Relaxed structures: P6422 TaSi2(0001) on R-3m PdCoO2(01-15)

3 cells of TaSi2(0001) on 3 of PdCoO2(01-15), with [01-10] along [31-4-1]; the film is strained by +2.4% and +0.4% in the plane and −0.3% along its normal. The learned potential PET-MAD placed the film on the substrate, for up to three pairs of terminations. DFT then relaxed up to 6 Å on each side of the interface, with the rest of the substrate held and the rest of the film rigid, and the same atoms of each slab alone.

The interface (18 Co, 36 O, 18 Pd, 36 Si and 18 Ta atoms), relaxed in r2SCAN+rVV10:
126
Lattice="-4.2255 -7.1764 0 4.2255 -7.1764 0 0 0 38.4" pbc="T T F"
O -1.41 -9.588 7.42
O 1.407 -9.588 7.42
O -0.002 -2.412 7.42
Co -2.818 -8.421 7.639
Co -0.001 -8.421 7.639
Co 2.816 -8.421 7.639
O -1.409 -7.181 7.667
O 1.408 -7.181 7.667
O -0.001 -0.005 7.667
Pd -1.41 -11.152 8.587
Pd 1.407 -11.152 8.587
Pd -0.002 -3.976 8.587
O -2.817 -8.175 9.45
O 0 -8.175 9.45
O 2.817 -8.175 9.45
Co -0.002 -14.111 9.524
Co -1.41 -6.935 9.524
Co 1.407 -6.935 9.524
O -2.817 -5.682 9.654
O 0 -5.682 9.654
O 2.817 -5.682 9.654
Pd -0.001 -9.823 10.571
Pd -1.409 -2.647 10.571
Pd 1.408 -2.647 10.571
O 0 -13.961 11.428
O -1.408 -6.784 11.428
O 1.409 -6.784 11.428
Co -2.818 -5.547 11.55
Co -0.001 -5.547 11.55
Co 2.816 -5.547 11.55
O 0 -11.47 11.685
O -1.408 -4.293 11.685
O 1.409 -4.293 11.685
Pd -1.409 -8.426 12.557
Pd 1.409 -8.426 12.557
Pd 0 -1.25 12.557
O -2.822 -5.402 13.438
O -0.007 -5.399 13.438
O 2.808 -5.401 13.437
Co -0.008 -11.326 13.563
Co -1.416 -4.149 13.565
Co 1.4 -4.149 13.565
O -1.418 -10.074 13.682
O 1.402 -10.074 13.681
O -0.008 -2.894 13.682
Pd -0.015 -7.049 14.548
Pd -2.822 -7.048 14.558
Pd 2.799 -7.048 14.556
O -0.017 -11.195 15.446
O -1.424 -4.009 15.456
O 1.388 -4.011 15.453
Co -1.422 -9.911 15.572
Co 1.383 -9.909 15.568
Co -0.021 -2.738 15.57
O -2.832 -8.658 15.714
O -0.022 -8.663 15.686
O 2.792 -8.656 15.714
Pd -0.019 -12.902 16.525
Pd -1.423 -5.675 16.592
Pd 1.378 -5.687 16.573
O -1.413 -9.77 17.423
O 1.349 -9.759 17.417
O -0.038 -2.647 17.425
Co -2.885 -8.555 17.684
Co -0.039 -8.526 17.678
Co 2.81 -8.55 17.685
O -1.477 -7.283 17.902
O 1.4 -7.275 17.903
O -0.033 -0.117 17.896
Pd 1.504 -3.964 18.575
Pd -1.688 -3.947 18.616
Pd -0.077 -11.798 18.836
Si -1.339 -7.359 19.648
Si 1.244 -7.347 19.648
Ta -0.046 -0.178 19.979
Ta -0.033 -9.595 20.237
Si -2.749 -9.462 20.16
Si 2.617 -9.416 20.182
Si -2.594 -5.385 20.236
Si 2.467 -5.331 20.236
Ta -0.066 -5.122 20.302
Ta -0.057 -12.204 22.304
Si 1.373 -9.877 22.319
Si -1.502 -9.765 22.304
Si -2.854 -7.474 22.279
Ta -0.057 -7.452 22.331
Si 2.764 -7.362 22.291
Ta -0.058 -2.631 22.31
Si 1.367 -5.102 22.373
Si -1.509 -4.95 22.369
Si 0.707 -10.998 24.492
Si -0.854 -8.608 24.494
Ta 2.058 -8.611 24.498
Ta -2.194 -6.218 24.506
Si 0.722 -6.243 24.508
Si 3.385 -6.226 24.478
Si -0.846 -3.821 24.515
Ta 2.056 -3.828 24.5
Si 0.722 -1.431 24.481
Ta -0.063 -9.809 26.689
Si -1.509 -7.461 26.674
Si 1.385 -7.37 26.677
Si 2.716 -5.069 26.674
Si -2.84 -4.978 26.677
Ta -0.063 -5.024 26.689
Si -1.51 -2.677 26.674
Si 1.385 -2.586 26.677
Ta -0.063 -0.24 26.689
Ta -0.063 -12.204 28.821
Si 1.383 -9.866 28.836
Si -1.503 -9.757 28.837
Si -2.842 -7.474 28.836
Ta -0.063 -7.42 28.821
Si 2.723 -7.364 28.837
Si 1.383 -5.081 28.836
Si -1.503 -4.972 28.837
Ta -0.064 -2.635 28.821
Ta 2.052 -8.615 30.92
Ta -2.174 -6.223 30.92
Ta 2.052 -3.83 30.92
Si 0.645 -10.959 31.022
Si -0.768 -8.662 31.021
Si 3.458 -6.27 31.021
Si 0.645 -6.174 31.022
Si -0.768 -3.878 31.021
Si 0.645 -1.39 31.022

The strained slab of P6422 TaSi2(0001) alone (36 Si and 18 Ta atoms), relaxed in r2SCAN+rVV10:
54
Lattice="-4.2255 -7.1764 0 4.2255 -7.1764 0 0 0 24" pbc="T T F"
Si 2.603 -9.635 6.477
Si 1.329 -7.438 6.475
Si -1.622 -7.244 6.478
Si -2.894 -5.046 6.476
Si 2.608 -4.859 6.477
Si 1.336 -2.662 6.476
Ta -0.144 -9.735 6.667
Ta 4.081 -7.34 6.667
Ta -0.144 -4.95 6.667
Ta -0.144 -12.131 8.722
Si 1.307 -9.822 8.725
Si -1.596 -9.653 8.725
Si -2.918 -7.43 8.725
Ta -0.145 -7.346 8.722
Si 2.628 -7.261 8.725
Si 1.308 -5.038 8.725
Si -1.597 -4.868 8.725
Ta -0.144 -2.562 8.72
Si 0.626 -10.928 10.907
Si -0.916 -8.547 10.906
Ta 1.967 -8.541 10.91
Si 3.309 -6.155 10.906
Ta -2.258 -6.149 10.91
Si 0.626 -6.144 10.906
Si -0.916 -3.762 10.905
Ta 1.967 -3.756 10.91
Si 0.626 -1.359 10.906
Si 1.303 -12.083 13.089
Si 2.634 -9.782 13.086
Ta -0.145 -9.737 13.101
Si -1.592 -7.39 13.086
Si 1.303 -7.299 13.089
Ta 4.08 -7.345 13.101
Ta -0.145 -4.953 13.101
Si 2.634 -4.997 13.086
Si 1.303 -2.515 13.089
Ta -0.146 -12.133 15.232
Si 1.301 -9.794 15.247
Si -1.585 -9.685 15.249
Si -2.925 -7.402 15.247
Ta -0.146 -7.348 15.232
Si 2.64 -7.293 15.249
Si 1.301 -5.01 15.247
Si -1.585 -4.901 15.249
Ta -0.146 -2.564 15.232
Ta 1.969 -8.543 17.332
Ta -2.256 -6.151 17.332
Ta 1.969 -3.759 17.332
Si 0.562 -10.887 17.433
Si -0.85 -8.591 17.432
Si 3.375 -6.199 17.432
Si 0.562 -6.103 17.433
Si -0.85 -3.806 17.432
Si 0.562 -1.319 17.433

The interface (18 Co, 36 O, 18 Pd, 36 Si and 18 Ta atoms), relaxed in r2SCAN+rVV10:
126
Lattice="-4.2255 -7.1764 0 4.2255 -7.1764 0 0 0 38.4" pbc="T T F"
Pd -1.403 -11.126 7.418
Pd 1.414 -11.126 7.418
Pd 0.006 -3.949 7.418
O -2.819 -8.21 8.093
O -0.002 -8.21 8.093
O 2.815 -8.21 8.093
Co -0.001 -14.216 8.3
Co -1.41 -7.04 8.3
Co 1.407 -7.04 8.3
O -2.819 -5.755 8.354
O -0.001 -5.755 8.354
O 2.816 -5.755 8.354
Pd -0.001 -9.776 9.303
Pd -1.409 -2.599 9.303
Pd 1.408 -2.599 9.303
O -0.001 -13.979 10.137
O -1.409 -6.803 10.137
O 1.408 -6.803 10.137
Co -2.819 -5.551 10.253
Co -0.002 -5.551 10.253
Co 2.815 -5.551 10.253
O -0.001 -11.475 10.39
O -1.409 -4.298 10.39
O 1.408 -4.298 10.39
Pd -1.408 -8.441 11.282
Pd 1.408 -8.441 11.282
Pd 0 -1.264 11.282
O -2.817 -5.409 12.138
O 0 -5.409 12.138
O 2.817 -5.409 12.138
Co -0.001 -11.339 12.275
Co -1.41 -4.162 12.275
Co 1.407 -4.162 12.275
O -1.409 -10.085 12.4
O 1.408 -10.085 12.4
O 0 -2.908 12.4
Pd -2.817 -7.044 13.28
Pd 0 -7.044 13.28
Pd 2.817 -7.044 13.28
O 0 -11.19 14.158
O -1.41 -4.014 14.157
O 1.409 -4.015 14.157
Co -1.404 -9.947 14.29
Co 1.403 -9.947 14.29
Co 0 -2.768 14.274
O -2.808 -8.693 14.409
O 0 -8.688 14.426
O 2.808 -8.693 14.409
Pd 0.001 -12.849 15.243
Pd -1.411 -5.668 15.27
Pd 1.411 -5.667 15.271
O 0 -2.627 16.148
O -1.393 -9.81 16.195
O 1.394 -9.809 16.195
Co -2.802 -8.57 16.261
Co 2.804 -8.57 16.26
Co 0 -8.537 16.297
O 0.002 -0.177 16.292
O -1.416 -7.294 16.402
O 1.417 -7.294 16.403
Pd 0 -4.241 17.28
Pd -1.372 -11.468 17.356
Pd 1.367 -11.466 17.357
O 0.003 -8.339 18.221
Co -0.001 -0.128 18.203
O -2.736 -8.488 18.261
O 2.74 -8.494 18.26
Co -1.394 -7.096 18.374
Co 1.407 -7.099 18.372
O -2.947 -6.01 18.389
O 2.946 -6.006 18.395
O 0.009 -5.759 18.54
Si -2.802 -8.99 19.901
Si 2.845 -9.001 19.892
Si -1.455 -10.951 19.984
Si 1.492 -10.971 19.961
Ta 0.016 -4.1 20.096
Ta 0.025 -13.206 20.221
Ta 0.004 -8.626 20.209
Si -1.57 -6.215 20.44
Si 1.594 -6.287 20.454
Ta 0.013 -11.019 22.283
Si 1.467 -8.701 22.342
Si -1.479 -8.571 22.321
Si 1.426 -3.9 22.306
Si -1.401 -3.785 22.3
Ta 0.009 -1.443 22.262
Si -2.841 -6.335 22.427
Ta 0.013 -6.27 22.416
Si 2.865 -6.18 22.436
Si -0.752 -12.185 24.538
Ta -2.125 -9.836 24.523
Si 0.785 -9.839 24.511
Si -3.47 -7.464 24.536
Si -0.805 -7.467 24.536
Ta 2.119 -7.444 24.531
Ta -2.099 -5.039 24.523
Si 0.793 -5.035 24.534
Si -0.763 -2.652 24.487
Ta 0.001 -13.422 26.713
Si -1.446 -11.074 26.698
Si 1.449 -10.983 26.701
Si 2.779 -8.682 26.698
Si -2.777 -8.591 26.701
Ta 0.001 -8.637 26.713
Si -1.446 -6.29 26.698
Si 1.449 -6.199 26.701
Ta 0.001 -3.853 26.713
Ta 0 -11.033 28.845
Ta 0 -6.248 28.845
Ta 0 -1.464 28.845
Si 1.447 -8.694 28.86
Si -1.44 -8.585 28.861
Si -2.779 -6.302 28.86
Si 2.786 -6.193 28.861
Si 1.447 -3.91 28.86
Si -1.44 -3.801 28.861
Ta -2.11 -9.835 30.945
Ta 2.115 -7.443 30.945
Ta -2.11 -5.051 30.945
Si -0.704 -12.275 31.045
Si 0.708 -9.787 31.046
Si -0.704 -7.491 31.045
Si -3.517 -7.395 31.046
Si 0.708 -5.003 31.046
Si -0.704 -2.706 31.045
